Relaxed structures: Fm-3m LiBr(100) on Cc Cu2GeSe3(010)

6 cells of LiBr(100) on 2 of Cu2GeSe3(010), with [011] along [101]; the film is strained by +2.1% and −4.4% in the plane and +0.9% along its normal. The learned potential PET-MAD placed the film on the substrate, for up to three pairs of terminations. DFT then relaxed up to 6 Å on each side of the interface, with the rest of the substrate held and the rest of the film rigid, and the same atoms of each slab alone.

The interface (42 Br, 32 Cu, 16 Ge, 42 Li and 48 Se atoms), relaxed in r2SCAN+rVV10:
180
Lattice="-4.5255 6.4211 0 -8.9833 -6.4211 0 0 0 56" pbc="T T F"
Se -9.167 0.842 7.371
Se -2.412 0.841 7.371
Se -6.918 -2.438 7.466
Se -4.689 3.983 7.466
Ge -4.931 -3.416 8.136
Ge -2.702 3.005 8.136
Cu -7.264 -0.235 8.263
Cu -0.509 -0.234 8.263
Cu -7.948 -3.128 9.542
Cu -10.108 0.118 9.465
Cu -3.354 0.118 9.465
Cu -5.719 3.293 9.542
Se -7.903 -5.548 9.61
Se -10.214 -2.309 9.573
Se -3.46 -2.309 9.573
Se -5.674 0.874 9.61
Cu -4.514 -3.216 11.537
Se -6.797 -2.346 11.535
Ge -6.862 0.155 11.511
Ge -0.108 0.155 11.511
Cu -2.285 3.204 11.537
Se -4.568 4.075 11.535
Se -9.137 0.816 11.55
Se -2.382 0.816 11.55
Se -7.89 -5.561 13.54
Se -10.265 -2.385 13.538
Se -3.511 -2.385 13.538
Cu -10.145 0 13.548
Cu -3.391 0 13.548
Se -5.661 0.86 13.54
Ge -7.999 -3.069 13.564
Ge -5.77 3.352 13.564
Cu -4.579 -3.177 15.522
Se -6.814 -2.346 15.482
Cu -6.842 0.034 15.454
Cu -0.087 0.034 15.454
Se -9.077 0.865 15.494
Se -2.323 0.865 15.494
Cu -2.35 3.244 15.522
Se -4.586 4.075 15.482
Se -8.003 -5.595 17.438
Cu -7.882 -3.21 17.428
Se -10.152 -2.351 17.436
Se -3.398 -2.351 17.436
Ge -10.262 0.141 17.412
Ge -3.507 0.141 17.412
Se -5.774 0.826 17.438
Cu -5.654 3.211 17.428
Se -6.888 -2.385 19.43
Cu -6.768 0 19.439
Cu -0.014 0 19.439
Se -9.038 0.86 19.431
Se -2.284 0.86 19.431
Se -4.659 4.036 19.43
Ge -4.622 -3.069 19.456
Ge -2.393 3.352 19.456
Cu -10.219 0.034 21.346
Cu -3.464 0.034 21.346
Se -7.929 -5.556 21.386
Cu -7.956 -3.177 21.413
Se -10.192 -2.346 21.373
Se -3.437 -2.346 21.373
Se -5.7 0.865 21.386
Cu -5.727 3.244 21.413
Cu -4.505 -3.21 23.32
Se -6.775 -2.351 23.328
Ge -6.884 0.141 23.303
Ge -0.13 0.141 23.303
Se -9.151 0.826 23.329
Se -2.397 0.826 23.329
Cu -2.276 3.211 23.32
Se -4.546 4.07 23.328
Se -7.917 -5.568 25.349
Ge -8 -3.066 25.341
Se -10.272 -2.404 25.33
Se -3.495 -2.385 25.305
Cu -10.19 -0.021 25.312
Cu -3.409 -0.007 25.312
Se -5.664 0.874 25.326
Ge -5.751 3.37 25.349
Se -6.763 -2.332 27.211
Se -9.096 0.868 27.246
Cu -4.524 -3.184 27.308
Cu -6.869 0.053 27.26
Cu -0.104 0.05 27.333
Se -2.352 0.868 27.283
Se -4.549 4.081 27.265
Cu -2.296 3.259 27.376
Cu -6.107 2.996 28.643
Cu -8.244 -3.364 28.701
Ge -3.781 -0.186 28.8
Ge -10.347 -0.052 29.028
Se -7.998 -5.597 29.321
Se -5.854 0.767 29.302
Se -10.241 -2.384 29.376
Se -3.571 -2.443 29.355
Br -9.296 0.736 31.282
Br -7.069 -2.514 31.983
Li -6.549 0.115 32.023
Li -7.611 -5.2 32.083
Li -4.429 -2.872 32.062
Li -9.763 -2.165 32.108
Br -10.146 -4.72 32.24
Br -12.358 -1.464 32.299
Br -6.347 2.82 32.317
Br -4.024 -0.331 32.372
Li -1.417 -0.963 32.478
Li -3.743 2.351 32.48
Li -7.069 -2.515 34.778
Br -7.398 -5.186 34.862
Li -10.06 -4.66 34.931
Br -4.473 -3.1 34.89
Br -9.681 -1.953 34.868
Li -12.318 -1.437 34.934
Br -6.764 0.145 34.89
Li -4.1 -0.387 35.002
Li -6.365 2.809 34.952
Br -1.449 -0.917 35.053
Br -3.713 2.301 35.054
Li -9.337 0.69 35.151
Li -7.444 -5.198 37.702
Br -10.072 -4.663 37.702
Li -4.449 -3.058 37.702
Br -7.078 -2.523 37.702
Li -9.706 -1.988 37.702
Br -12.335 -1.453 37.702
Li -1.455 -0.918 37.702
Br -4.083 -0.383 37.702
Li -6.712 0.152 37.702
Br -9.341 0.687 37.702
Li -3.717 2.293 37.702
Br -6.346 2.828 37.702
Br -7.444 -5.198 40.447
Li -10.072 -4.663 40.447
Br -4.449 -3.058 40.447
Li -7.078 -2.523 40.447
Br -9.706 -1.988 40.447
Li -12.335 -1.453 40.447
Br -1.455 -0.918 40.447
Li -4.083 -0.383 40.447
Br -6.712 0.152 40.447
Li -9.341 0.687 40.447
Br -3.717 2.293 40.447
Li -6.346 2.828 40.447
Li -7.444 -5.198 43.191
Br -10.072 -4.663 43.191
Li -4.449 -3.058 43.191
Br -7.078 -2.523 43.191
Li -9.706 -1.988 43.191
Br -12.335 -1.453 43.191
Li -1.455 -0.918 43.191
Br -4.083 -0.383 43.191
Li -6.712 0.152 43.191
Br -9.341 0.687 43.191
Li -3.717 2.293 43.191
Br -6.346 2.828 43.191
Br -7.439 -5.203 45.89
Br -4.445 -3.062 45.89
Br -9.702 -1.992 45.89
Br -1.45 -0.922 45.89
Br -6.707 0.148 45.89
Br -3.713 2.288 45.89
Li -10.059 -4.66 45.976
Li -7.065 -2.519 45.976
Li -12.322 -1.449 45.976
Li -4.071 -0.379 45.976
Li -9.328 0.691 45.976
Li -6.333 2.832 45.976
Li -7.446 -5.194 48.457
Li -4.451 -3.054 48.457
Li -9.708 -1.984 48.457
Li -1.457 -0.914 48.457
Li -6.714 0.156 48.457
Li -3.72 2.297 48.457
Br -10.074 -4.664 48.7
Br -7.08 -2.523 48.7
Br -12.337 -1.453 48.7
Br -4.085 -0.383 48.7
Br -9.342 0.687 48.7
Br -6.348 2.827 48.7

The strained slab of Fm-3m LiBr(100) alone (42 Br and 42 Li atoms), relaxed in r2SCAN+rVV10:
84
Lattice="-4.5255 6.4211 0 -8.9833 -6.4211 0 0 0 30.24" pbc="T T F"
Br -10.063 -4.661 6.864
Br -7.069 -2.519 6.869
Br -12.322 -1.447 6.863
Br -4.071 -0.384 6.862
Br -9.329 0.684 6.867
Br -6.335 2.829 6.863
Li -7.434 -5.189 7.116
Li -4.444 -3.053 7.116
Li -9.699 -1.977 7.116
Li -1.449 -0.907 7.112
Li -6.707 0.16 7.116
Li -3.712 2.302 7.111
Li -10.063 -4.655 9.572
Li -7.067 -2.514 9.579
Li -12.325 -1.445 9.573
Li -4.072 -0.373 9.575
Li -9.331 0.697 9.597
Li -6.335 2.836 9.568
Br -7.435 -5.192 9.682
Br -4.438 -3.052 9.682
Br -9.696 -1.982 9.681
Br -1.444 -0.912 9.678
Br -6.701 0.158 9.681
Br -3.707 2.298 9.679
Li -7.434 -5.192 12.381
Br -10.063 -4.657 12.381
Li -4.44 -3.052 12.381
Br -7.069 -2.517 12.381
Li -9.697 -1.982 12.381
Br -12.326 -1.446 12.381
Li -1.446 -0.911 12.381
Br -4.074 -0.376 12.381
Li -6.703 0.159 12.381
Br -9.331 0.694 12.381
Li -3.708 2.299 12.381
Br -6.337 2.834 12.381
Br -7.434 -5.192 15.125
Li -10.063 -4.657 15.125
Br -4.44 -3.052 15.125
Li -7.069 -2.517 15.125
Br -9.697 -1.982 15.125
Li -12.326 -1.446 15.125
Br -1.446 -0.911 15.125
Li -4.074 -0.376 15.125
Br -6.703 0.159 15.125
Li -9.331 0.694 15.125
Br -3.708 2.299 15.125
Li -6.337 2.834 15.125
Li -7.434 -5.192 17.87
Br -10.063 -4.657 17.87
Li -4.44 -3.052 17.87
Br -7.069 -2.517 17.87
Li -9.697 -1.982 17.87
Br -12.326 -1.446 17.87
Li -1.446 -0.911 17.87
Br -4.074 -0.376 17.87
Li -6.703 0.159 17.87
Br -9.331 0.694 17.87
Li -3.708 2.299 17.87
Br -6.337 2.834 17.87
Br -7.43 -5.196 20.568
Br -4.436 -3.056 20.568
Br -9.693 -1.986 20.568
Br -1.441 -0.916 20.568
Br -6.698 0.155 20.568
Br -3.704 2.295 20.568
Li -10.05 -4.653 20.654
Li -7.056 -2.513 20.654
Li -12.313 -1.443 20.654
Li -4.061 -0.372 20.654
Li -9.319 0.698 20.654
Li -6.324 2.838 20.654
Li -7.437 -5.188 23.136
Li -4.442 -3.048 23.136
Li -9.699 -1.977 23.136
Li -1.448 -0.907 23.136
Li -6.705 0.163 23.136
Li -3.71 2.303 23.136
Br -10.065 -4.657 23.378
Br -7.07 -2.517 23.378
Br -12.328 -1.447 23.378
Br -4.076 -0.377 23.378
Br -9.333 0.694 23.378
Br -6.339 2.834 23.378
